Relaxed surfaces of NiMn2 (Immm)

Miller indices refer to the conventional cell with roughly a = 2.7 Å, b = 3.3 Å, c = 8.6 Å. A slab's termination, or an adsorbate's site, needn't be the most stable one. Unless it was free, the lattice is the bulk crystal's, which may come from another functional.

A (110) slab with Mn6 beyond the crystal's formula (42 Mn and 18 Ni atoms, net moment 8.4 μB), relaxed in r2SCAN+rVV10:
60
Lattice="4.2154 0 0 0 17.409 0 0 0 22.6997" pbc="T T F"
Mn 0.212 8.704 6.608
Mn 2.32 1.36 7.126
Mn 0.213 2.916 7.107
Mn 0.212 5.646 7.075
Mn 0.212 11.763 7.075
Mn 0.213 14.493 7.107
Mn 2.32 16.049 7.126
Mn 2.32 7.192 7.178
Mn 2.32 10.217 7.178
Ni 0.213 0 7.381
Ni 2.32 4.276 7.351
Ni 2.32 13.133 7.351
Mn 0.213 7.289 9.155
Ni 2.321 8.704 9.211
Mn 0.213 10.12 9.155
Ni 2.322 0 9.312
Mn 0.214 1.412 9.306
Mn 2.322 2.885 9.288
Ni 0.214 4.296 9.269
Mn 2.322 5.714 9.25
Mn 2.322 11.695 9.25
Ni 0.214 13.113 9.269
Mn 2.322 14.524 9.288
Mn 0.214 15.997 9.306
Ni 2.324 4.352 11.35
Mn 0.216 5.768 11.301
Mn 2.323 7.296 11.291
Ni 0.215 8.704 11.271
Mn 2.323 10.113 11.291
Mn 0.216 11.64 11.301
Ni 2.324 13.057 11.35
Ni 0.216 0 11.428
Mn 2.324 1.409 11.409
Mn 0.216 2.936 11.399
Mn 0.216 14.473 11.399
Mn 2.324 16 11.409
Mn 2.325 2.991 13.449
Ni 0.217 4.409 13.431
Mn 2.325 5.82 13.412
Mn 0.218 7.292 13.394
Ni 2.325 8.704 13.388
Mn 0.218 10.117 13.394
Mn 2.325 11.589 13.412
Ni 0.217 13 13.431
Mn 2.325 14.418 13.449
Ni 2.326 0 13.488
Mn 0.218 1.416 13.545
Mn 0.218 15.993 13.545
Ni 2.327 4.428 15.349
Ni 0.219 8.704 15.319
Ni 2.327 12.981 15.349
Mn 2.327 1.513 15.521
Mn 2.327 15.896 15.521
Mn 0.219 3.058 15.625
Mn 0.219 5.789 15.593
Mn 2.327 7.344 15.573
Mn 2.327 10.065 15.573
Mn 0.219 11.62 15.593
Mn 0.219 14.351 15.625
Mn 0.22 0 16.091

A (110) slab (20 Mn and 10 Ni atoms), relaxed in r2SCAN+rVV10:
30
Lattice="4.2154 0 0 0 8.7045 0 0 0 22.6997" pbc="T T F"
Mn 2.322 1.373 7.093
Mn 0.214 2.979 7.093
Mn 0.214 5.725 7.093
Mn 2.322 7.332 7.093
Ni 0.214 0 7.339
Ni 2.321 4.352 7.339
Ni 2.322 0 9.262
Mn 0.215 1.423 9.251
Mn 2.322 2.929 9.251
Ni 0.214 4.352 9.262
Mn 2.322 5.776 9.251
Mn 0.215 7.281 9.251
Ni 0.216 0 11.35
Mn 2.324 1.409 11.35
Mn 0.216 2.944 11.35
Ni 2.324 4.352 11.35
Mn 0.216 5.761 11.35
Mn 2.324 7.296 11.35
Ni 2.325 0 13.438
Mn 0.217 1.423 13.449
Mn 2.325 2.929 13.449
Ni 0.217 4.352 13.438
Mn 2.325 5.776 13.449
Mn 0.217 7.281 13.449
Ni 0.218 0 15.361
Ni 2.326 4.352 15.361
Mn 2.325 1.373 15.607
Mn 0.218 2.979 15.607
Mn 0.218 5.725 15.607
Mn 2.325 7.332 15.607

A (110) slab with Mn6 beyond the crystal's formula (22 Mn and 8 Ni atoms, net moment 8.2 μB), relaxed in r2SCAN+rVV10:
30
Lattice="4.2154 0 0 0 8.7045 0 0 0 22.6997" pbc="T T F"
Mn 0.202 0 6.624
Mn 0.203 2.993 7.077
Mn 0.203 5.712 7.077
Mn 2.311 1.481 7.218
Mn 2.311 7.224 7.218
Ni 2.311 4.352 7.361
Mn 0.208 1.404 9.2
Mn 0.208 7.3 9.2
Ni 2.316 0 9.275
Mn 2.315 2.945 9.285
Ni 0.208 4.352 9.269
Mn 2.315 5.76 9.285
Ni 0.216 0 11.35
Mn 2.324 1.411 11.35
Mn 0.216 2.927 11.35
Ni 2.324 4.352 11.35
Mn 0.216 5.777 11.35
Mn 2.324 7.294 11.35
Ni 2.331 0 13.425
Mn 2.332 2.945 13.415
Ni 0.224 4.352 13.431
Mn 2.332 5.76 13.415
Mn 0.224 1.404 13.5
Mn 0.224 7.3 13.5
Ni 2.336 4.352 15.338
Mn 2.336 1.481 15.482
Mn 2.336 7.224 15.482
Mn 0.228 2.993 15.623
Mn 0.228 5.712 15.623
Mn 0.23 0 16.076

A (110) slab with Ni3 beyond the crystal's formula (38 Mn and 22 Ni atoms, net moment 8.9 μB), relaxed in r2SCAN+rVV10:
60
Lattice="8.7045 0 0 0 8.4308 0 0 0 26.9096" pbc="T T F"
Mn 2.906 6.211 9.079
Mn 2.915 1.685 9.154
Mn 5.746 1.811 9.173
Mn 1.417 3.882 9.208
Mn 7.35 3.926 9.198
Mn 5.674 6.008 9.231
Mn 7.464 8.094 9.24
Ni 0.039 1.843 9.414
Ni 4.268 3.858 9.418
Ni 0.111 5.956 9.459
Ni 1.371 8.153 9.498
Ni 4.426 8.188 9.452
Mn 1.431 1.744 11.336
Ni 4.347 1.786 11.34
Mn 7.297 1.795 11.33
Mn 5.751 3.892 11.322
Mn 7.285 5.985 11.339
Mn 2.97 8.081 11.345
Ni 0.019 3.884 11.368
Mn 2.923 3.916 11.355
Mn 1.417 6.023 11.407
Ni 4.373 5.998 11.417
Mn 5.809 8.109 11.356
Ni 8.648 8.098 11.462
Ni 0.011 1.785 13.439
Mn 2.94 1.786 13.44
Mn 5.749 1.785 13.425
Mn 7.295 3.892 13.443
Mn 1.432 8.108 13.438
Mn 1.41 3.891 13.467
Ni 4.352 3.892 13.455
Mn 2.955 5.998 13.484
Mn 5.764 5.997 13.469
Ni 8.693 5.999 13.471
Ni 4.352 8.107 13.455
Mn 7.272 8.106 13.471
Ni 0.056 8.116 15.447
Ni 4.332 1.786 15.492
Mn 7.288 1.76 15.503
Ni 8.685 3.899 15.542
Mn 1.419 1.798 15.571
Mn 2.953 3.891 15.588
Mn 5.781 3.867 15.554
Mn 1.408 5.988 15.58
Ni 4.357 5.997 15.569
Mn 7.274 6.039 15.574
Mn 2.896 8.105 15.554
Mn 5.734 8.133 15.565
Ni 7.334 8.061 17.411
Ni 8.593 1.827 17.451
Ni 4.437 3.925 17.492
Ni 8.665 5.94 17.496
Ni 4.278 8.026 17.458
Mn 3.03 1.775 17.679
Mn 1.355 3.857 17.712
Mn 7.287 3.901 17.701
Mn 2.959 5.972 17.737
Mn 1.24 8.12 17.669
Mn 5.798 1.572 17.831
Mn 5.79 6.098 17.756

A (110) slab with Mn18 beyond the crystal's formula (46 Mn and 14 Ni atoms, net moment 8.1 μB), relaxed in r2SCAN+rVV10:
60
Lattice="8.7045 0 0 0 8.4308 0 0 0 22.6997" pbc="T T F"
Mn 0 3.984 6.625
Mn 0 8.235 6.622
Mn 4.352 1.894 6.718
Mn 2.95 4.098 7.129
Mn 5.754 4.098 7.129
Mn 2.951 8.121 7.13
Mn 5.753 8.121 7.13
Mn 1.508 1.894 7.192
Mn 7.196 1.894 7.192
Mn 1.414 6.11 7.247
Mn 7.29 6.11 7.247
Ni 4.352 6.109 7.389
Mn 2.971 1.894 9.233
Mn 5.734 1.894 9.233
Mn 1.394 3.995 9.209
Mn 7.31 3.995 9.209
Mn 1.395 8.223 9.209
Mn 7.31 8.223 9.209
Ni 0 1.893 9.262
Ni 4.352 3.995 9.273
Ni 0 6.11 9.309
Mn 2.931 6.109 9.296
Mn 5.773 6.109 9.296
Ni 4.352 8.223 9.274
Mn 1.424 1.892 11.35
Ni 4.352 1.892 11.35
Mn 7.28 1.892 11.35
Mn 2.925 3.997 11.35
Mn 5.78 3.997 11.35
Mn 1.414 6.107 11.35
Ni 4.352 6.107 11.35
Mn 7.29 6.107 11.35
Ni 0 8.22 11.349
Ni 0 3.995 11.351
Mn 2.925 8.218 11.35
Mn 5.78 8.218 11.35
Ni 0 1.891 13.437
Ni 4.352 3.992 13.425
Ni 0 6.105 13.39
Mn 2.931 6.105 13.403
Mn 5.773 6.105 13.403
Ni 4.352 8.22 13.427
Mn 2.971 1.89 13.467
Mn 5.734 1.89 13.467
Mn 1.395 3.991 13.491
Mn 7.31 3.991 13.491
Mn 1.394 8.22 13.491
Mn 7.31 8.22 13.491
Ni 4.352 6.105 15.311
Mn 1.508 1.89 15.507
Mn 7.196 1.89 15.507
Mn 1.414 6.105 15.453
Mn 7.29 6.105 15.453
Mn 2.951 4.094 15.57
Mn 5.753 4.094 15.57
Mn 2.95 8.117 15.571
Mn 5.754 8.117 15.571
Mn 4.352 1.889 15.982
Mn 0 3.979 16.077
Mn 0 8.231 16.075

A (110) slab with Ni3 beyond the crystal's formula (18 Mn and 12 Ni atoms, net moment 8.9 μB), relaxed in r2SCAN+rVV10:
30
Lattice="4.2154 0 0 0 8.7045 0 0 0 22.6997" pbc="T T F"
Mn 2.316 1.488 7.067
Mn 0.21 5.589 7.119
Mn 2.318 7.366 7.093
Ni 0.209 0.06 7.328
Ni 2.317 4.253 7.323
Ni 0.208 2.912 7.36
Mn 2.32 5.76 9.209
Mn 0.212 7.282 9.206
Ni 2.319 0.003 9.258
Mn 0.212 1.425 9.269
Mn 2.32 2.923 9.273
Ni 0.213 4.356 9.333
Ni 0.216 0 11.35
Ni 2.324 4.352 11.35
Mn 0.216 5.775 11.331
Mn 2.324 7.301 11.329
Mn 2.323 1.404 11.371
Mn 0.216 2.93 11.369
Ni 0.219 4.349 13.367
Mn 2.327 5.781 13.426
Mn 0.22 7.279 13.431
Ni 2.328 8.702 13.441
Mn 0.219 1.422 13.494
Mn 2.327 2.945 13.491
Ni 0.223 5.793 15.339
Ni 2.33 4.452 15.376
Ni 0.223 8.644 15.372
Mn 2.329 1.339 15.607
Mn 0.222 3.115 15.581
Mn 2.331 7.217 15.632

A (110) slab with Mn12 beyond the crystal's formula (24 Mn and 6 Ni atoms), relaxed in r2SCAN+rVV10:
30
Lattice="4.2154 0 0 0 8.7045 0 0 0 22.6997" pbc="T T F"
Mn 0.222 0 6.632
Mn 2.329 4.352 6.632
Mn 2.329 1.45 7.22
Mn 0.221 2.903 7.22
Mn 0.221 5.802 7.22
Mn 2.329 7.255 7.22
Mn 0.221 1.383 9.229
Mn 2.328 2.97 9.229
Mn 2.328 5.735 9.229
Mn 0.221 7.322 9.229
Ni 2.329 0 9.29
Ni 0.221 4.352 9.29
Ni 0.216 0 11.35
Mn 2.324 1.432 11.35
Mn 0.216 2.92 11.35
Ni 2.324 4.352 11.35
Mn 0.216 5.784 11.35
Mn 2.324 7.272 11.35
Ni 2.318 0 13.409
Ni 0.211 4.352 13.409
Mn 0.211 1.383 13.471
Mn 2.319 2.97 13.471
Mn 2.319 5.735 13.471
Mn 0.211 7.322 13.471
Mn 2.318 1.45 15.479
Mn 0.21 2.903 15.479
Mn 0.21 5.802 15.479
Mn 2.318 7.255 15.479
Mn 0.21 0 16.068
Mn 2.318 4.352 16.068
